Relaxed structures: P3221 SiO2(01-11) on Fm-3m HfO2(110)

2 cells of SiO2(01-11) on 4 of HfO2(110), with [2-1-10] along [001]; the film is strained by +4.2% and +3.4% in the plane and −1.2% along its normal. The learned potential PET-MAD placed the film on the substrate, for up to three pairs of terminations. DFT then relaxed up to 6 Å on each side of the interface, with the rest of the substrate held and the rest of the film rigid, and the same atoms of each slab alone.

The interface (44 Hf, 160 O and 36 Si atoms), relaxed in r2SCAN+rVV10:
240
Lattice="0 5.0379 0 -14.2494 0 0 0 0 51.84" pbc="T T F"
O -12.468 1.212 6.642
O -8.905 1.212 6.642
O -5.343 1.212 6.642
O -1.781 1.212 6.642
O -12.468 3.824 6.639
O -8.905 3.824 6.639
O -5.343 3.824 6.639
O -1.781 3.824 6.639
Hf -10.686 5.034 6.896
Hf -7.124 5.034 6.896
Hf -3.561 5.034 6.896
Hf 0.001 5.034 6.896
Hf -12.466 2.517 8.294
Hf -8.904 2.517 8.294
Hf -5.342 2.517 8.294
Hf -1.779 2.517 8.294
O -10.686 1.262 8.466
O -7.124 1.262 8.466
O -3.561 1.262 8.466
O 0.001 1.262 8.466
O -14.248 3.763 8.465
O -10.685 3.763 8.465
O -7.123 3.763 8.465
O -3.56 3.763 8.465
O -12.467 1.262 10.246
O -8.905 1.262 10.246
O -5.343 1.262 10.246
O -1.78 1.262 10.246
O -12.468 3.783 10.246
O -8.905 3.783 10.246
O -5.343 3.783 10.246
O -1.781 3.783 10.246
Hf -10.688 0 10.318
Hf -7.125 0 10.318
Hf -3.563 0 10.318
Hf -0.001 0 10.318
O -10.687 1.26 12.031
O -7.125 1.26 12.031
O -3.562 1.26 12.031
O 0 1.26 12.031
Hf -12.468 2.519 12.031
Hf -8.906 2.519 12.031
Hf -5.343 2.519 12.031
Hf -1.781 2.519 12.031
O -10.687 3.779 12.031
O -7.125 3.779 12.031
O -3.562 3.779 12.031
O 0 3.779 12.031
Hf -10.687 0 13.813
Hf -7.125 0 13.813
Hf -3.562 0 13.813
Hf 0 0 13.813
O -12.468 1.26 13.813
O -8.906 1.26 13.813
O -5.343 1.26 13.813
O -1.781 1.26 13.813
O -12.468 3.779 13.813
O -8.906 3.779 13.813
O -5.343 3.779 13.813
O -1.781 3.779 13.813
O -10.687 1.26 15.594
O -7.125 1.26 15.594
O -3.562 1.26 15.594
O 0 1.26 15.594
Hf -12.468 2.519 15.594
Hf -8.906 2.519 15.594
Hf -5.343 2.519 15.594
Hf -1.781 2.519 15.594
O -10.687 3.779 15.594
O -7.125 3.779 15.594
O -3.562 3.779 15.594
O 0 3.779 15.594
Hf -10.687 0 17.375
Hf -7.125 0 17.375
Hf -3.562 0 17.375
Hf 0 0 17.375
O -12.468 1.26 17.375
O -8.906 1.26 17.375
O -5.343 1.26 17.375
O -1.781 1.26 17.375
O -12.468 3.779 17.375
O -8.906 3.779 17.375
O -5.343 3.779 17.375
O -1.781 3.779 17.375
O -10.687 1.26 19.156
O -7.125 1.26 19.156
O -3.562 1.26 19.156
O 0 1.26 19.156
Hf -12.468 2.519 19.156
Hf -8.906 2.519 19.156
Hf -5.343 2.519 19.156
Hf -1.781 2.519 19.156
O -10.687 3.779 19.156
O -7.125 3.779 19.156
O -3.562 3.779 19.156
O 0 3.779 19.156
Hf -10.802 0.004 20.92
O -12.404 1.314 20.863
O -5.304 3.736 20.851
Hf -3.703 5.028 20.912
Hf -0.053 0.093 20.965
O -9.033 1.016 21.007
O -5.437 1.235 20.953
O -1.536 1.589 21.036
O -8.712 3.504 21.035
O -12.535 3.811 20.963
O -1.905 4.078 21
Hf -7.194 4.961 20.968
O -3.541 1.361 22.548
O -10.651 3.724 22.618
O -7.261 1.429 22.685
Hf -5.412 2.416 22.676
Hf -12.518 2.643 22.695
O -0.121 3.618 22.673
O -13.795 1.007 22.816
Hf -1.974 2.753 22.825
O -6.683 4.046 22.824
Hf -9.109 2.303 22.852
O -3.801 3.856 22.936
O -10.925 1.213 22.993
O -1.66 1.35 24.245
O -5.35 1.194 24.31
O -8.753 3.693 24.297
O -12.471 3.901 24.336
Hf -7.146 0.114 24.443
Hf -3.375 0.31 24.431
Hf -0.031 4.947 24.417
Hf -10.469 4.723 24.526
O -8.959 1.105 24.601
O -1.834 3.95 24.579
O -5.934 3.872 25.532
O -13.266 1.255 25.557
O -3.526 0.833 26.31
O -10.607 4.012 26.363
O -7.258 0.332 27.037
Si -13.406 1.885 27.029
O -14.153 3.362 27.003
Si -6.198 4.07 27.107
O -9.372 1.853 27.406
Si -10.558 2.962 27.567
O -11.954 2.127 27.715
Si -3.497 0.183 27.757
O -6.943 2.835 27.812
O -0.071 0.829 27.888
O -2.217 4.231 27.863
Si -7.895 1.546 27.962
O -4.886 4.399 27.984
Si -0.627 4.35 28.096
O -3.351 1.307 28.896
O -10.219 3.781 28.92
O -7.936 1.163 29.53
O -0.352 3.896 29.607
Si -3.311 1.676 30.456
Si -10.397 3.978 30.502
O -4.213 2.987 30.631
O -11.521 0.075 30.723
O -13.415 1.903 30.683
O -6.339 4.503 30.683
Si -7.687 0.327 30.893
O -1.788 1.997 30.91
Si -0.433 2.885 30.856
O -10.872 2.591 31.176
O -8.978 4.418 31.155
O -3.928 0.457 31.328
Si -12.02 1.468 31.35
Si -4.912 4.21 31.385
O -7.457 1.277 32.188
O -0.333 3.796 32.188
O -12.326 1.277 32.915
O -5.201 3.796 32.915
Si -7.711 1.45 33.775
Si -0.586 3.969 33.775
O -1.76 0.029 33.999
O -3.655 1.921 33.954
O -8.885 2.548 33.999
O -10.78 4.44 33.954
Si -12.104 0.321 34.194
Si -4.979 2.839 34.194
O -8.197 0.03 34.38
O -6.307 1.929 34.443
O -1.073 2.549 34.38
O -13.431 4.448 34.443
Si -2.243 1.447 34.611
Si -9.368 3.966 34.611
O -11.869 1.277 35.471
O -4.745 3.796 35.471
O -2.488 1.277 36.198
O -9.613 3.796 36.198
Si -12.123 1.45 37.058
Si -4.998 3.969 37.058
O -8.067 1.921 37.237
O -0.943 4.44 37.237
O -6.172 0.029 37.282
O -13.297 2.548 37.282
Si -2.266 0.321 37.477
Si -9.391 2.839 37.477
O -12.609 0.03 37.663
O -10.719 1.929 37.726
O -5.484 2.549 37.663
O -3.594 4.448 37.726
Si -6.655 1.447 37.894
Si -13.78 3.966 37.894
O -2.032 1.277 38.754
O -9.156 3.796 38.754
O -6.9 1.277 39.481
O -14.025 3.796 39.481
Si -2.341 1.526 40.317
Si -9.465 4.045 40.317
O -10.48 0.222 40.423
O -12.524 1.825 40.37
O -3.356 2.741 40.423
O -5.399 4.344 40.37
Si -6.584 0.334 40.727
Si -13.709 2.853 40.727
O -2.89 0.176 40.964
O -10.014 2.695 40.964
Si -11.12 1.51 41.163
O -0.903 1.994 41.235
Si -3.995 4.029 41.163
O -8.028 4.513 41.235
O -6.126 1.311 41.886
O -13.251 3.83 41.886
O -11.462 1.283 42.689
O -4.337 3.802 42.689
Si -1.147 1.709 43.173
Si -8.272 4.228 43.173
O -2.711 1.87 43.257
O -9.835 4.389 43.257
O -0.55 0.259 43.355
Si -6.536 1.622 43.436
O -7.675 2.777 43.355
Si -13.661 4.141 43.436
O -7.327 0.27 43.864
O -0.203 2.789 43.864
Si -10.984 0.373 44.015
Si -3.859 2.892 44.015
O -5.226 1.971 44.252
O -12.351 4.49 44.252
O -10.399 1.149 45.199
O -3.274 3.668 45.199

The strained slab of P3221 SiO2(01-11) alone (72 O and 36 Si atoms), relaxed in r2SCAN+rVV10:
108
Lattice="0 5.0379 0 -14.2494 0 0 0 0 32" pbc="T T F"
O -11.13 3.377 6.628
O -4.608 4.796 6.89
O -2.085 4.296 7.722
O -9.061 1.871 7.756
O -6.458 2.611 7.756
Si -10.463 2.757 7.846
Si -5.81 4.084 7.84
O -7.046 0.068 7.859
O -13.957 2.996 8.053
Si -3.549 4.869 8.154
Si -7.595 1.541 8.276
O -14.041 0.505 8.472
Si -0.666 4.205 8.488
O -11.596 1.722 8.696
Si -13.155 1.792 8.721
O -3.21 1.147 9.087
O -10.139 3.78 9.134
O -4.646 4.011 9.059
O -7.638 1.449 9.91
O -1.039 3.905 10.031
Si -3.313 1.342 10.716
O -13.423 2.045 10.674
Si -10.376 4.056 10.664
O -11.566 0.123 10.945
O -6.371 4.386 10.965
Si -7.618 0.379 11.114
O -4.411 2.439 11.117
Si -0.646 2.855 11.162
O -1.818 1.763 11.301
O -8.999 4.58 11.322
O -3.718 4.986 11.411
O -10.93 2.724 11.458
Si -11.976 1.527 11.588
Si -4.935 3.911 11.558
O -7.457 1.274 12.43
O -0.332 3.793 12.43
O -12.326 1.274 13.157
O -5.201 3.793 13.157
Si -7.711 1.446 14.017
Si -0.586 3.965 14.017
O -1.76 0.025 14.241
O -3.655 1.918 14.196
O -8.885 2.544 14.241
O -10.78 4.437 14.196
Si -12.104 0.317 14.436
Si -4.979 2.836 14.436
O -8.197 0.027 14.622
O -1.072 2.546 14.622
O -6.306 1.926 14.685
O -13.431 4.445 14.685
Si -2.243 1.444 14.853
Si -9.368 3.963 14.853
O -11.869 1.274 15.713
O -4.744 3.793 15.713
O -2.488 1.274 16.44
O -9.613 3.793 16.44
Si -12.123 1.446 17.3
Si -4.998 3.965 17.3
O -6.172 0.025 17.524
O -8.067 1.918 17.479
O -13.296 2.544 17.524
O -0.942 4.437 17.479
Si -2.266 0.317 17.719
Si -9.391 2.836 17.719
O -12.609 0.027 17.905
O -5.484 2.546 17.905
O -10.718 1.926 17.968
O -3.594 4.445 17.968
Si -6.655 1.444 18.136
Si -13.779 3.963 18.136
O -2.031 1.274 18.996
O -9.156 3.793 18.996
O -6.9 1.274 19.723
O -14.024 3.793 19.723
Si -2.34 1.523 20.559
O -12.524 1.821 20.611
Si -9.465 4.042 20.559
O -5.399 4.34 20.611
O -10.48 0.219 20.665
O -3.355 2.737 20.665
Si -6.583 0.33 20.969
Si -13.708 2.849 20.969
O -2.889 0.173 21.206
O -10.014 2.692 21.206
Si -11.119 1.507 21.405
Si -3.994 4.026 21.405
O -0.903 1.99 21.477
O -8.028 4.509 21.477
O -6.125 1.308 22.128
O -13.25 3.827 22.128
O -11.461 1.28 22.931
O -4.336 3.799 22.931
Si -1.147 1.706 23.415
Si -8.271 4.225 23.415
O -2.71 1.867 23.499
O -9.835 4.386 23.499
O -0.55 0.255 23.597
O -7.675 2.774 23.597
Si -6.536 1.618 23.678
Si -13.661 4.137 23.678
O -7.327 0.267 24.106
O -0.202 2.785 24.106
Si -10.984 0.37 24.257
Si -3.859 2.889 24.257
O -5.226 1.968 24.494
O -12.351 4.487 24.494
O -10.399 1.145 25.441
O -3.274 3.664 25.441
